Relaxed crystal structures

Tb4CuAl12 (Im-3m), relaxed in r2SCAN:
{"group": "Im-3m", "cell": {"a": 8.599}, "sites": [["Tb", "8c", 0.25, 0.25, 0.25], ["Cu", "2a", 0, 0, 0], ["Al", "12d", 0.25, 0, 0.5], ["Al", "12e", 0.291, 0, 0]]}

TbCu2Al (Fm-3m), relaxed in r2SCAN:
{"group": "Fm-3m", "cell": {"a": 6.421}, "sites": [["Tb", "4a", 0, 0, 0], ["Al", "4b", 0.5, 0.5, 0.5], ["Cu", "8c", 0.25, 0.25, 0.25]]}

TbAl (Pm-3m), relaxed in r2SCAN:
{"group": "Pm-3m", "cell": {"a": 3.603}, "sites": [["Tb", "1a", 0, 0, 0], ["Al", "1b", 0.5, 0.5, 0.5]]}

Tb3Al (Pm-3m), relaxed in PBEsol:
{"group": "Pm-3m", "cell": {"a": 4.694}, "sites": [["Al", "1a", 0, 0, 0], ["Tb", "3c", 0, 0.5, 0.5]]}

Tb12CuAl3 (Im-3m), relaxed in r2SCAN:
{"group": "Im-3m", "cell": {"a": 9.471}, "sites": [["Cu", "2a", 0, 0, 0], ["Al", "6b", 0, 0.5, 0.5], ["Tb", "24h", 0, 0.2503, 0.2503]]}

Tb12CuAl4 (Im-3m), relaxed in r2SCAN:
{"group": "Im-3m", "cell": {"a": 9.705}, "sites": [["Al", "8c", 0.25, 0.25, 0.25], ["Cu", "2a", 0, 0, 0], ["Tb", "12d", 0.25, 0, 0.5], ["Tb", "12e", 0.2656, 0, 0]]}

Tb3Al (P63/mmc), relaxed in r2SCAN:
{"group": "P6_3/mmc", "cell": {"a": 6.856, "c": 5.257}, "sites": [["Tb", "6h", 0.8237, 0.6474, 0.25], ["Al", "2c", "1/3", "2/3", 0.25]]}

Tb3Al (R-3m), relaxed in r2SCAN:
{"group": "R-3m", "cell": {"a": 6.783, "c": 24.305}, "sites": [["Al", "3a", 0, 0, 0], ["Al", "6c", 0, 0, 0.2221], ["Tb", "9e", 0.5, 0, 0], ["Tb", "18h", 0.508, 0.492, 0.2211]]}

CuAl3 (P4/mmm), relaxed in PBEsol:
{"group": "P4/mmm", "cell": {"a": 2.78, "c": 7.597}, "sites": [["Cu", "1a", 0, 0, 0], ["Al", "1b", 0, 0, 0.5], ["Al", "2h", 0.5, 0.5, 0.2211]]}

Tb2Al (P63/mmc), relaxed in PBEsol:
{"group": "P6_3/mmc", "cell": {"a": 5.183, "c": 6.569}, "sites": [["Tb", "2a", 0, 0, 0], ["Tb", "2d", "1/3", "2/3", 0.75], ["Al", "2c", "1/3", "2/3", 0.25]]}

Tb18CuAl5 (P-62m), relaxed in r2SCAN:
{"group": "P-62m", "cell": {"a": 11.855, "c": 5.238}, "sites": [["Cu", "1a", 0, 0, 0], ["Al", "2c", "1/3", "2/3", 0], ["Al", "3g", 0.3341, 0, 0.5], ["Tb", "3f", 0.4908, 0, 0], ["Tb", "6j", 0.1567, 0.3329, 0], ["Tb", "3g", 0.8446, 0, 0.5], ["Tb", "6k", 0.5085, 0.3319, 0.5]]}

Tb2Al (I4/mcm), relaxed in PBEsol:
{"group": "I4/mcm", "cell": {"a": 7.736, "c": 5.148}, "sites": [["Al", "4a", 0, 0, 0.25], ["Tb", "8h", 0.1547, 0.6547, 0]]}

Tb7Al (Fm-3m), relaxed in r2SCAN:
{"group": "Fm-3m", "cell": {"a": 9.847}, "sites": [["Al", "4a", 0, 0, 0], ["Tb", "4b", 0.5, 0.5, 0.5], ["Tb", "24d", 0, 0.25, 0.25]]}

Tb5Al3 (P63/mcm), relaxed in PBEsol:
{"group": "P6_3/mcm", "cell": {"a": 8.852, "c": 6.112}, "sites": [["Tb", "4d", "1/3", "2/3", 0], ["Tb", "6g", 0.2359, 0, 0.25], ["Al", "6g", 0.5988, 0, 0.25]]}

Tb3Al (P63/mmc), relaxed in r2SCAN:
{"group": "P6_3/mmc", "cell": {"a": 6.766, "c": 10.88}, "sites": [["Al", "2a", 0, 0, 0], ["Al", "2c", "1/3", "2/3", 0.25], ["Tb", "6g", 0.5, 0, 0], ["Tb", "6h", 0.8403, 0.6806, 0.25]]}
